Relaxed structures: amorphous Hf87Y13 oxynitride with 23% N

A learned potential made each cell by melting and quenching, and DFT then relaxed it at 0 K.

A cell of the glass, with its volume free (Hf32N15O49Y5), relaxed in r2SCAN+rVV10:
101
Lattice="10.8665 0 0 0 10.8665 0 0 0 10.8665" pbc="T T T"
Hf 4.69 1.617 0.023
O 10.79 0.948 0.208
Hf 7.12 10.538 0.196
N 2.962 0.353 0.356
Hf 6.472 4.746 0.415
Hf 9.626 2.812 0.716
Hf 1.21 5.046 0.65
Hf 4.711 7.417 0.769
O 6.352 8.74 0.777
O 8.828 9.464 0.828
O 8.346 1.036 1.32
O 0.496 9.133 1.282
N 5.772 0.572 1.539
O 5.339 3.223 1.462
O 7.949 3.729 1.49
N 2.204 3.224 1.63
O 10.338 4.56 1.625
O 9.627 7.139 1.673
N 7.113 6.182 1.76
Hf 2.459 9.726 1.773
Hf 10.101 10.839 1.909
N 4.243 5.827 2.001
O 1.491 6.542 2.144
Hf 7.813 8.029 2.07
O 4.229 8.589 2.44
O 1.179 0.339 2.606
O 10.236 2.071 2.603
Hf 8.791 5.283 2.741
Y 6.939 2.236 2.808
Hf 3.936 3.98 2.863
Hf 0.131 7.767 3.119
Hf 1.329 2.212 3.227
Hf 5.323 10.299 3.156
Hf 3.097 6.835 3.407
O 9.726 9.47 3.4
O 1.894 8.692 3.52
O 6.914 9.132 3.518
O 3.425 10.664 3.608
O 10.395 5.972 3.986
O 3.175 2.34 4.109
O 5.526 3.557 4.205
O 8.086 6.851 4.168
O 8.382 3.901 4.293
N 2.786 5.06 4.32
O 5.963 0.935 4.366
O 9.269 0.981 5.019
O 0.771 2.948 5.107
Hf 2.853 9.667 5.248
O 5.562 6.55 5.329
O 0.138 8.122 5.278
Hf 6.752 8.151 5.269
Hf 4.639 1.99 5.417
O 3.042 7.642 5.37
Hf 10.039 9.996 5.447
O 5.002 9.32 5.459
Hf 9.592 2.794 5.59
O 1.147 10.801 5.649
Hf 9.571 6.745 5.71
Y 6.629 4.628 5.895
Hf 1.757 4.761 6.001
N 8.565 8.654 6.056
N 3.619 0.52 6.556
O 10.697 5.233 6.633
Hf 1.719 1.492 6.872
Hf 4.264 7.135 6.884
O 5.384 3.033 6.997
O 2.772 3.253 6.959
O 8.217 3.254 6.988
O 8.075 6.026 6.995
O 6.827 0.13 7.104
O 10.73 2.421 7.388
O 9.907 10.389 7.441
O 6.246 8.303 7.54
N 2.768 5.835 7.557
Hf 5.048 10.219 7.577
O 5.451 5.565 7.766
Hf 8.14 9.519 7.893
N 3.483 8.74 8.034
Y 6.961 2.048 8.41
Hf 3.984 4.222 8.508
Y 9.825 4.431 8.678
Hf 7.149 6.617 8.748
O 1.558 0.771 8.753
Y 10.154 1.001 8.975
Hf 2.129 6.995 9.268
N 8.563 8.044 9.28
O 8.147 0.136 9.379
O 0.845 8.904 9.388
N 5.393 0.262 9.506
Hf 2.608 9.927 9.536
O 8.766 2.623 9.697
O 3.27 2.676 9.666
O 5.669 3.344 9.755
O 7.961 5.127 9.802
N 0.333 6.315 10.039
O 2.952 5.384 10.184
O 5.682 6.371 10.202
N 0.35 3.478 10.267
Hf 10.23 8.063 10.543
Hf 1.731 2.051 10.76
N 3.03 8.34 10.857

A cell of the glass, with its volume free (Hf32N15O49Y5), relaxed in r2SCAN+rVV10:
101
Lattice="11.0556 0 0 0 11.0556 0 0 0 11.0556" pbc="T T T"
Hf 7.982 1.753 0.13
Hf 0.022 0.778 0.268
O 4.117 10.266 0.405
O 9.557 5.989 0.503
O 8.111 10.507 0.694
Hf 3.511 8.395 0.754
Hf 2.424 4.704 0.906
Hf 10.867 7.543 1.014
N 6.025 1.236 1.128
N 8.713 3.577 1.081
Hf 7.576 5.311 1.097
O 5.758 4.277 1.207
Hf 6.094 10.208 1.187
O 11.018 9.87 1.346
O 3.419 2.971 1.438
N 1.696 0.8 1.618
N 9.617 1.176 1.676
O 3.047 6.366 1.823
N 0.81 3.944 1.898
O 5.126 8.512 1.985
O 9.319 8.256 2.173
Hf 5.292 2.536 2.434
O 7.267 6.702 2.496
O 2.385 8.807 2.487
Hf 9.214 10.341 2.538
Hf 1.843 2.326 2.894
N 0.22 6.672 2.947
Hf 1.254 10.342 2.916
Hf 9.052 2.738 2.967
O 7.205 9.756 3.059
O 7.046 3.088 3.403
O 9.259 4.822 3.539
Hf 9.055 6.822 3.59
Hf 2.209 7.074 3.604
Hf 6.008 7.92 3.719
O 3.61 2.41 3.941
Hf 0.217 4.732 3.925
N 11 2.667 4.028
O 5.661 0.989 4.131
N 10.636 10.201 4.1
O 8.73 0.949 4.205
O 1.68 0.713 4.4
O 4.131 7.521 4.503
O 1.962 5.469 4.808
O 7.158 6.708 4.958
Hf 7.107 10.812 5.018
Hf 10.608 1.072 5.231
O 5.365 4.512 5.198
O 1.435 8.133 5.245
Hf 6.209 2.723 5.298
O 9.52 7.647 5.312
N 6.113 9.067 5.461
Hf 3.292 1.153 5.671
O 10.723 5.133 5.949
Hf 10.757 9.16 5.953
O 8.704 9.854 6.163
Hf 4.205 8.468 6.286
O 3.628 10.346 6.255
O 6.858 0.973 6.469
Hf 7.775 8.043 6.501
Hf 6.393 5.376 6.648
Hf 1.131 6.476 6.593
O 4.642 2.303 6.658
N 7.414 3.546 6.732
O 10.081 2.296 6.803
O 0.253 10.875 6.838
O 2.052 1.991 7
Hf 9.311 4.249 7.156
N 8.287 6.067 7.304
O 5.702 7.406 7.388
O 2.907 7.426 7.523
N 0.118 7.921 7.773
Y 3.276 3.556 7.984
O 1.792 5.184 7.966
O 5.205 4.765 8.2
Y 6.348 1.965 8.274
Y 0.279 1.488 8.398
O 7.865 8.426 8.547
O 9.98 4.534 9.056
Y 9.163 6.597 9.282
Hf 0.533 9.343 9.307
Hf 2.417 6.556 9.41
O 7.514 0.591 9.461
O 4.45 2.445 9.527
Hf 5.986 7.556 9.451
N 10.238 10.807 9.607
O 1.748 10.982 9.709
Hf 8.412 9.914 9.826
O 7.028 3.153 9.99
O 3.333 4.768 10.116
Hf 5.451 4.352 10.199
N 4.129 7.336 10.184
O 9.846 2.173 10.254
N 6.918 5.985 10.317
O 1.19 2.552 10.435
O 9.971 8.366 10.363
O 6.434 9.162 10.53
O 1.589 8.181 10.738
O 0.977 5.708 10.813
Y 3.217 1.163 10.887
Hf 10.532 3.992 11.029

A cell of the glass, with its volume free (Hf32N14O49Y4), relaxed in r2SCAN+rVV10:
99
Lattice="10.769 0 0 0 10.769 0 0 0 10.769" pbc="T T T"
O 0.64 5.829 0.003
N 5.546 9.564 0.034
O 8.344 5.069 0.172
O 8.572 7.821 0.218
O 2.212 3.462 0.273
Hf 1.643 7.653 0.341
N 8.114 10.487 0.29
Hf 1.237 1.642 0.444
Hf 9.021 1.58 0.362
N 6.167 6.947 0.366
N 5.253 1.486 0.598
O 3.533 6.794 0.631
O 0.066 8.979 0.874
Hf 3.956 10.67 0.904
Hf 9.99 4.917 1.14
Hf 7.12 8.816 1.158
N 4.613 4.227 1.327
O 7.845 2.694 1.47
O 10.447 1.125 1.819
Hf 5.255 6.099 1.928
N 2.255 0.636 1.992
Hf 5.97 2.74 2.085
Hf 2.731 3.973 2.264
O 1.754 8.021 2.292
N 0.521 3.812 2.541
Hf 0.765 9.937 2.461
O 9.956 6.267 2.631
O 4.55 10.094 2.779
O 7 6.861 3.082
O 7.33 9.491 3.122
O 4.488 7.419 3.338
O 2.337 5.568 3.415
O 3.591 2.658 3.466
Hf 10.693 2.183 3.618
O 5.975 4.397 3.58
O 5.909 1.608 3.742
N 10.042 10.056 3.799
O 8.884 2.556 4.027
Y 9.052 7.987 3.984
Hf 3.306 0.461 4.055
Hf 0.214 5.327 4.103
Hf 2.58 7.504 4.087
Hf 5.727 8.832 4.232
O 1.974 9.578 4.16
Y 7.955 0.696 4.493
N 1.405 1.267 4.78
Hf 7.061 5.668 4.855
O 0.724 7.095 4.946
Hf 5.024 3.112 5.049
N 9.089 5.583 5.239
O 0.421 3.722 5.41
N 4.281 9.68 5.441
O 6.805 7.567 5.587
Hf 0.427 10.294 5.568
O 3.537 6.769 5.848
O 6.792 10.094 5.752
O 3.756 1.509 5.909
O 9.646 0.711 6.048
O 3.308 3.969 5.967
O 9.362 8.648 6.041
O 6.318 1.995 6.211
N 5.903 4.631 6.269
Hf 1.85 2.503 6.352
Hf 5.25 0.326 6.854
Hf 9.642 4.41 6.882
N 1.57 9.078 6.926
O 8.606 2.754 7.013
Hf 3.441 8.51 6.951
Hf 4.14 5.3 7.303
Y 0.011 7.537 7.254
Hf 7.616 8.765 7.26
O 1.142 0.805 7.396
Hf 6.777 3.344 7.797
O 0.281 3.02 7.937
Hf 9.745 1.267 7.967
O 0.233 5.53 7.97
O 8.124 4.969 8.164
O 3.831 10.102 8.162
O 9.033 10.134 8.202
O 6.477 10.186 8.206
O 3.572 7.022 8.439
O 2.799 4.111 8.472
O 6.27 7.57 8.473
O 8.904 7.653 8.535
O 5.442 1.841 8.569
O 5.44 4.586 8.866
Hf 1.802 10.275 8.861
O 8.066 1.873 9.324
Hf 1.028 4.304 9.345
O 0.696 8.468 9.299
Hf 7.64 6.404 9.644
N 0.01 0.507 9.885
Hf 6.459 0.487 9.91
O 2.772 1.015 10.036
Y 4.215 3.121 10.037
Hf 4.727 7.839 9.986
Hf 9.623 9.277 9.982
O 2.886 9.174 10.495
O 10.471 3.191 10.647

A cell of the glass, with its volume free (Hf32N15O49Y5), relaxed in r2SCAN+rVV10:
101
Lattice="10.8264 0 0 0 10.8264 0 0 0 10.8264" pbc="T T T"
N 1.94 7.085 0.327
O 0.792 10.071 0.377
O 0.251 1.847 0.925
Hf 5.178 2.247 0.906
O 4.12 0.375 0.957
Hf 7.628 5.174 1.073
Hf 0.011 6.494 1.082
O 5.89 6.084 1.373
O 6.715 9.185 1.359
Hf 1.795 3.596 1.653
N 4.123 8.568 1.661
O 8.913 6.587 1.811
O 3.044 5.245 1.908
O 6.183 3.704 2.011
O 9.245 9.569 1.999
O 6.448 1.162 2.143
Hf 10.691 0.17 2.171
O 0.287 4.788 2.15
N 3.608 2.763 2.351
Hf 2.683 7.309 2.404
O 8.684 3.985 2.555
O 0.659 7.606 2.683
Hf 5.868 7.63 2.655
Hf 4.064 10.274 2.922
Hf 7.526 10.392 2.874
O 2.111 0.212 3.109
N 9.047 1.216 3.055
Hf 7.402 2.615 3.282
Hf 4.622 4.512 3.338
O 1.025 2.786 3.462
N 4.341 6.592 3.623
Y 9.509 7.66 3.831
O 7.276 6.825 3.932
N 5.79 9.428 3.928
Hf 10.227 3.976 3.952
O 2.93 8.767 4.008
O 10.769 10.501 4.102
Hf 2.761 2.022 4.156
O 4.457 0.932 4.313
O 6.201 3.744 4.501
O 8.388 9.563 4.635
O 10.738 5.725 4.653
O 7.238 1.096 4.863
O 3.665 3.626 5.023
Hf 1.575 9.857 5.068
Hf 9.323 0.676 5.164
O 8.529 4.328 5.257
O 0.261 8.321 5.44
Hf 4.113 7.456 5.501
N 10.209 2.473 5.719
Hf 7.27 5.856 5.731
Hf 6.558 9.787 5.846
O 2.309 0.83 5.884
Y 5.523 2.132 5.908
O 5.234 5.725 5.988
N 2.643 6.29 6.083
O 8.838 7.251 6.05
Hf 0.692 6.511 6.38
O 3.001 9.1 6.485
O 10.805 10.656 6.637
O 5.981 8.032 6.722
Hf 9.663 8.886 7.002
O 8.205 10.493 6.995
N 5.437 0.151 7.14
Hf 0.794 1.743 7.147
Hf 3.641 4.766 7.099
O 1.938 3.446 7.233
Hf 9.096 3.687 7.162
O 4.843 3.173 7.641
N 10.525 5.145 7.607
Hf 3.489 10.579 7.673
O 7.473 2.43 7.755
N 7.707 5.28 7.809
N 0.255 7.834 8.1
O 2.174 1.063 8.497
O 8.393 8.159 8.474
O 5.185 5.54 8.578
Hf 7.077 0.528 8.688
N 10.419 2.568 8.67
Hf 6.453 7.206 8.679
O 2.596 5.434 8.757
Hf 6.274 3.797 8.926
Hf 9.487 6.413 8.907
Hf 1.025 4.219 8.986
O 6.49 9.505 9.465
N 3.137 9.689 9.523
O 5.828 1.566 9.876
Hf 1.309 8.522 9.906
O 4.972 7.563 9.968
N 8.648 0.469 10.084
O 7.679 6.458 10.218
O 10.477 5.143 10.296
Hf 9.469 2.22 10.444
O 2.107 3.264 10.539
O 7.914 3.597 10.511
Y 3.894 5.772 10.527
O 10.181 7.813 10.498
Y 2.162 0.833 10.603
O 5.055 3.896 10.567
Y 8.421 9.097 10.727
Hf 4.815 9.407 10.707
